Relaxed crystal structures

PdSi15C16 (I-42m), relaxed in r2SCAN:
{"group": "I-42m", "cell": {"a": 8.798, "c": 8.707}, "sites": [["Pd", "2a", 0, 0, 0], ["Si", "2b", 0, 0, 0.5], ["Si", "4c", 0, 0.5, 0], ["Si", "8i", 0.2467, 0.2467, 0.499], ["Si", "16j", 0.0009, 0.2514, 0.7503], ["C", "8i", 0.123, 0.123, 0.6262], ["C", "8i", 0.1381, 0.1381, 0.1329], ["C", "16j", 0.1242, 0.3751, 0.3759]]}

WSi15C16 (I-43m), relaxed in r2SCAN:
{"group": "I-43m", "cell": {"a": 8.782}, "sites": [["W", "2a", 0, 0, 0], ["Si", "6b", 0, 0.5, 0.5], ["Si", "24g", 0.2476, 0.2476, 0.5003], ["C", "8c", 0.1338, 0.1338, 0.1338], ["C", "24g", 0.1236, 0.1236, 0.6251]]}

WSi15C16 (I-43m), relaxed in r2SCANh:
{"group": "I-43m", "cell": {"a": 8.768}, "sites": [["W", "2a", 0, 0, 0], ["Si", "6b", 0, 0.5, 0.5], ["Si", "24g", 0.2476, 0.2476, 0.5005], ["C", "8c", 0.134, 0.134, 0.134], ["C", "24g", 0.1236, 0.1236, 0.6251]]}

AuSi15C16 (I-43m), relaxed in r2SCAN:
{"group": "I-43m", "cell": {"a": 8.79}, "sites": [["Au", "2a", 0, 0, 0], ["Si", "6b", 0, 0.5, 0.5], ["Si", "24g", 0.2477, 0.2477, 0.4995], ["C", "8c", 0.1405, 0.1405, 0.1405], ["C", "24g", 0.1234, 0.1234, 0.625]]}

AgSi15C16 (I-43m), relaxed in r2SCAN:
{"group": "I-43m", "cell": {"a": 8.789}, "sites": [["Ag", "2a", 0, 0, 0], ["Si", "6b", 0, 0.5, 0.5], ["Si", "24g", 0.2479, 0.2479, 0.4996], ["C", "8c", 0.1414, 0.1414, 0.1414], ["C", "24g", 0.1234, 0.1234, 0.625]]}

RuSi15C16 (I-43m), relaxed in r2SCAN:
{"group": "I-43m", "cell": {"a": 8.76}, "sites": [["Ru", "2a", 0, 0, 0], ["Si", "6b", 0, 0.5, 0.5], ["Si", "24g", 0.2485, 0.2485, 0.4994], ["C", "8c", 0.1313, 0.1313, 0.1313], ["C", "24g", 0.1243, 0.1243, 0.6249]]}

MoSi15C16 (I-43m), relaxed in r2SCAN:
{"group": "I-43m", "cell": {"a": 8.779}, "sites": [["Mo", "2a", 0, 0, 0], ["Si", "6b", 0, 0.5, 0.5], ["Si", "24g", 0.2478, 0.2478, 0.5003], ["C", "8c", 0.1342, 0.1342, 0.1342], ["C", "24g", 0.1237, 0.1237, 0.625]]}

PtSi15C16 (I-42m), relaxed in r2SCAN:
{"group": "I-42m", "cell": {"a": 8.804, "c": 8.707}, "sites": [["Pt", "2a", 0, 0, 0], ["Si", "2b", 0, 0, 0.5], ["Si", "4c", 0, 0.5, 0], ["Si", "8i", 0.2462, 0.2462, 0.499], ["Si", "16j", 0.0009, 0.2517, 0.7502], ["C", "8i", 0.1228, 0.1228, 0.6263], ["C", "8i", 0.1377, 0.1377, 0.1316], ["C", "16j", 0.1241, 0.375, 0.376]]}

PtSi15C16 (I-42m), no spin, relaxed in r2SCAN:
{"group": "I-42m", "cell": {"a": 8.715, "c": 8.881}, "sites": [["Pt", "2a", 0, 0, 0], ["Si", "2b", 0, 0, 0.5], ["Si", "4c", 0, 0.5, 0], ["Si", "8i", 0.252, 0.252, 0.4989], ["Si", "16j", 0.0011, 0.2518, 0.7447], ["C", "8i", 0.1262, 0.1262, 0.622], ["C", "8i", 0.1312, 0.1312, 0.1427], ["C", "16j", 0.1262, 0.378, 0.376]]}
